Relaxed surfaces of Mg4MnTe4S (I-4)

Miller indices refer to the conventional cell with roughly a = 10.0 Å, c = 6.3 Å. A slab's termination, or an adsorbate's site, needn't be the most stable one. Unless it was free, the lattice is the bulk crystal's, which may come from another functional.

A (210) slab (24 Mg, 6 Mn, 6 S and 24 Te atoms), relaxed in r2SCAN+rVV10:
60
Lattice="6.2578 0 0 0 22.0633 0 0 0 25.6879" pbc="T T F"
Te 4.798 13.152 7.01
Te 4.701 0.106 7.069
Te 4.737 4.388 7.089
Te 4.767 17.656 7.078
S 4.676 8.811 7.496
Mg 3.423 15.388 7.719
Mn 3.508 19.891 7.756
Mg 3.271 2.258 7.928
Mg 3.62 6.729 7.885
Mg 3.594 10.881 7.894
Mg 0.023 0.19 9.35
Mg 0.012 4.216 9.387
Mg 6.079 8.814 9.437
Mn 6.118 13.239 9.37
Te 1.48 19.874 9.517
S 1.464 2.207 9.558
Te 1.472 6.581 9.583
Te 1.456 11.042 9.614
Te 1.446 15.458 9.615
Mg 6.002 17.675 9.552
Te 4.622 0.036 11.618
Mg 2.816 2.186 11.643
Te 4.567 4.363 11.643
S 4.616 17.651 11.646
Te 4.64 13.226 11.692
Mg 3.205 19.694 11.707
Mn 3.028 6.605 11.828
Te 4.588 8.846 11.821
Mg 3.203 15.616 11.796
Mg 2.895 11.054 12.01
Mg 6.024 17.628 13.675
Mn 6.157 0.015 13.859
Mg 0.074 13.067 13.889
Te 1.459 19.836 13.866
Te 1.438 2.256 14.044
Mg 5.945 4.433 14.043
Mg 0.076 8.989 13.98
S 1.487 11.032 14.04
Te 1.511 15.457 13.993
Te 1.493 6.584 14.068
Te 4.601 0.038 16.104
S 4.593 4.412 16.129
Mg 2.873 11.007 16.134
Te 4.575 13.225 16.07
Te 4.585 17.64 16.072
Te 4.609 8.809 16.17
Mg 2.95 19.868 16.249
Mg 3.14 2.404 16.299
Mg 3.151 6.429 16.337
Mn 2.989 15.444 16.316
Mg 0.142 4.362 17.759
Mg 0.465 17.802 17.793
Mg 0.491 21.953 17.802
Mn 0.378 8.791 17.931
Mg 0.294 13.294 17.966
S 1.547 19.871 18.191
Te 1.608 2.231 18.597
Te 1.572 6.513 18.618
Te 1.637 11.026 18.608
Te 1.67 15.53 18.676

A (132) slab (40 Mg, 10 Mn, 10 S and 40 Te atoms), relaxed in r2SCAN+rVV10 with the first 20 atoms held:
100
Lattice="15.293 0 0 5.1214 18.0313 0 0 0 23.5594" pbc="T T F"
Mg 5.011 7.298 11.579
Mg 12.658 7.298 11.579
Mg 10.417 14.49 11.735
Mg 18.063 14.49 11.735
Te 2.507 0.856 11.761
Te 10.154 0.856 11.761
Te 5.071 4.523 11.767
Te 12.718 4.523 11.767
Te 7.676 8.079 11.755
Te 15.322 8.079 11.755
Mn 7.646 10.799 11.773
Mn 15.293 10.799 11.773
Te 10.21 11.706 11.811
Te 17.857 11.706 11.811
S 5.104 15.307 11.773
S 12.75 15.307 11.773
Mg 5.077 17.779 11.8
Mg 12.724 17.779 11.8
Mg 2.434 3.628 11.981
Mg 10.08 3.628 11.981
Te 5.134 4.442 7.132
Te 12.781 4.442 7.132
Te 7.711 8.022 7.133
Te 15.357 8.022 7.133
Te 10.418 11.54 7.085
Te 18.065 11.54 7.085
Te 5.294 15.25 7.193
Te 12.941 15.25 7.193
S 2.599 0.883 7.44
S 10.246 0.883 7.44
Mg 7.963 10.634 7.757
Mg 15.61 10.634 7.757
Mn 10.619 14.097 7.795
Mn 18.266 14.097 7.795
Mg 5.619 17.885 7.773
Mg 13.265 17.885 7.773
Mg 2.857 3.189 7.912
Mg 10.504 3.189 7.912
Mg 5.32 7.027 7.972
Mg 12.967 7.027 7.972
Mg 3.771 0.034 9.357
Mg 11.418 0.034 9.357
Mg 9.091 7.304 9.429
Mg 16.737 7.304 9.429
Mn 6.28 3.66 9.455
Mn 13.926 3.66 9.455
Mg 3.762 10.585 9.503
Mg 11.409 10.585 9.503
Te 8.939 15.295 9.523
Te 16.586 15.295 9.523
Te 6.38 0.928 9.557
Te 14.026 0.928 9.557
Te 8.864 4.533 9.641
Te 16.51 4.533 9.641
S 3.813 8.094 9.569
S 11.459 8.094 9.569
Te 6.301 11.727 9.623
Te 13.948 11.727 9.623
Mg 6.247 14.517 9.696
Mg 13.894 14.517 9.696
Te 3.769 8.065 13.949
Te 11.415 8.065 13.949
Mg 6.247 14.504 13.857
Mg 13.893 14.504 13.857
Te 8.908 15.366 13.929
Te 16.555 15.366 13.929
Te 6.31 0.907 13.968
Te 13.957 0.907 13.968
Mg 6.542 3.699 14.049
Mg 14.189 3.699 14.049
S 8.912 4.476 13.984
S 16.559 4.476 13.984
Te 6.364 11.717 13.986
Te 14.011 11.717 13.986
Mn 3.71 0.064 14.112
Mn 11.357 0.064 14.112
Mg 8.858 6.964 14.083
Mg 16.504 6.964 14.083
Mg 3.751 10.825 14.199
Mg 11.397 10.825 14.199
Mg 2.786 3.469 15.602
Mg 10.432 3.469 15.602
Mn 5.483 6.982 15.704
Mn 13.129 6.982 15.704
Mg 8.165 10.553 15.694
Mg 15.811 10.553 15.694
Mg 10.442 13.978 15.733
Mg 18.088 13.978 15.733
Mg 5.391 17.744 15.818
Mg 13.038 17.744 15.818
S 10.217 11.651 16.119
S 17.863 11.651 16.119
Te 5.217 4.434 16.378
Te 12.863 4.434 16.378
Te 5.187 15.105 16.354
Te 12.834 15.105 16.354
Te 2.623 0.894 16.452
Te 10.269 0.894 16.452
Te 7.833 7.956 16.462
Te 15.479 7.956 16.462

A (310) slab (32 Mg, 8 Mn, 8 S and 32 Te atoms), relaxed in r2SCAN+rVV10 with the first 30 atoms held:
80
Lattice="6.2578 0 0 0 31.2022 0 0 0 27.7195" pbc="T T F"
Te 4.711 9.063 11.642
Te 1.582 24.664 11.642
Mg 3.294 6.7 12.024
Mg 0.165 22.301 12.024
S 4.693 4.68 12.3
S 1.564 20.281 12.3
Mg 3.294 2.661 12.576
Mg 0.165 18.262 12.576
Te 4.711 0.297 12.957
Te 1.582 15.898 12.957
Mg 6.093 13.765 13.4
Mg 2.964 29.366 13.4
Te 1.547 11.578 13.562
Te 4.675 27.179 13.562
Mn 0 9.361 13.86
Mn 3.129 24.962 13.86
Te 1.547 7.143 14.157
Te 4.675 22.744 14.157
Mg 6.093 4.956 14.319
Mg 2.964 20.557 14.319
Te 1.582 2.823 14.763
Te 4.711 18.424 14.763
Mg 0.165 0.459 15.144
Mg 3.294 16.06 15.144
S 4.693 14.041 15.42
S 1.564 29.642 15.42
Mg 3.294 12.022 15.696
Mg 0.165 27.623 15.696
Te 4.711 9.658 16.077
Te 1.582 25.259 16.077
Te 1.409 25.054 7.214
Te 1.605 20.183 7.769
Mg 0.04 27.421 8.011
Te 5.557 30.182 7.992
Mn 0.483 22.629 8.085
Te 1.703 15.469 8.291
Mg 0.381 17.859 8.581
S 1.613 11.064 9.306
Mg 0.584 13.212 9.388
Mg 3.152 24.744 9.353
S 4.586 26.679 9.522
Mg 3.737 28.943 9.518
Te 1.767 6.541 9.682
Te 4.671 22.432 9.798
Mg 0.643 8.994 9.977
Mg 2.953 20.243 10.189
Te 1.656 2.19 10.322
Te 4.624 18.002 10.443
Mn 6.256 0.062 10.545
Mn 3.055 15.748 10.622
Mg 0.266 4.492 10.674
Te 4.648 13.554 11.023
Te 1.514 29.005 11.081
Mg 3.063 11.283 11.204
Mg 6.147 26.744 11.36
Mg 3.019 7.578 16.359
Mg 6.192 23.04 16.515
Te 4.644 5.317 16.639
Te 1.52 20.768 16.697
Mg 3.394 29.83 17.046
Mn 6.183 18.574 17.097
Mn 3.128 3.059 17.174
Te 1.495 16.321 17.277
Te 4.785 0.929 17.397
Mg 6.081 14.08 17.53
Mg 3.772 25.328 17.743
Te 1.542 11.891 17.922
Te 4.896 27.781 18.038
Mg 0.608 5.381 18.203
S 1.458 7.644 18.197
Mg 3.713 21.111 18.332
Mg 0.024 9.579 18.367
S 4.743 23.258 18.414
Mg 3.51 16.463 19.138
Te 4.832 18.854 19.429
Mn 3.613 11.694 19.634
Te 2.428 4.141 19.727
Mg 3.169 6.903 19.709
Te 4.734 14.139 19.951
Te 4.538 9.268 20.505

A (110) slab (32 Mg, 8 Mn, 8 S and 32 Te atoms), relaxed in r2SCAN+rVV10 with the first 32 atoms held:
80
Lattice="12.5157 0 0 0 13.954 0 0 0 28.274" pbc="T T F"
Te 4.711 4.861 11.852
Te 10.969 4.861 11.852
Te 1.582 11.838 11.852
Te 7.84 11.838 11.852
Mn 3.129 0 12.578
Mn 9.387 0 12.578
Mn 0 6.977 12.578
Mn 6.258 6.977 12.578
Te 1.582 2.116 13.304
Te 7.84 2.116 13.304
Te 4.711 9.093 13.304
Te 10.969 9.093 13.304
Mg 3.294 4.145 14.137
Mg 9.552 4.145 14.137
Mg 0.165 11.122 14.137
Mg 6.423 11.122 14.137
Te 1.547 6.251 14.694
Te 7.804 6.251 14.694
Te 4.675 13.228 14.694
Te 10.933 13.228 14.694
Mg 6.093 1.559 15.41
Mg 12.35 1.559 15.41
Mg 2.964 8.536 15.41
Mg 9.221 8.536 15.41
S 4.693 3.489 16.067
S 10.951 3.489 16.067
S 1.564 10.466 16.067
S 7.822 10.466 16.067
Mg 6.093 5.418 16.723
Mg 12.35 5.418 16.723
Mg 2.964 12.395 16.723
Mg 9.221 12.395 16.723
Te 10.043 5.977 7.307
Te 4.669 6.239 7.402
Te 0.875 12.918 7.479
Te 8.062 13.11 7.556
Mg 7.245 5.517 7.797
Mg 10.695 12.64 8.368
Mg 11.442 7.881 8.69
Mg 2.197 1 8.838
Mg 5.574 8.36 8.821
Mg 8.744 1.397 8.878
S 1.597 3.307 9.104
S 10.927 10.217 9.122
S 7.619 3.494 9.213
S 4.61 10.468 9.156
Mg 0.719 10.987 9.386
Mg 3.048 5.213 9.523
Mg 6.214 12.272 9.55
Mg 9.296 5.174 9.822
Te 1.389 7.678 10.187
Te 4.593 0.551 10.298
Te 10.914 0.723 10.445
Te 7.781 7.598 10.393
Mg 0.189 2.867 10.971
Mg 6.208 2.72 11.076
Mg 3.327 9.827 11.069
Mg 9.491 9.801 11.059
Te 4.73 7.796 17.426
Te 1.516 0.712 17.467
Te 7.775 0.759 17.545
Te 10.84 7.655 17.564
Mg 3.398 2.962 18.009
Mg 9.599 2.957 18.146
Mg 0.179 9.816 18.101
Mg 6.62 10.076 18.086
Te 1.417 4.73 18.852
Te 7.61 4.723 18.943
Te 10.685 11.537 18.923
Te 4.643 11.891 18.863
Mn 11.756 13.905 18.87
Mn 2.643 7.041 18.972
Mn 8.593 7.173 19.132
Mn 5.672 0.394 19.236
Mg 1.282 2.167 20.064
Mg 4.455 9.362 20.092
Te 11.072 1.975 20.404
Te 1.728 9.015 20.405
Te 4.097 2.102 20.523
Te 7.234 9.038 20.53
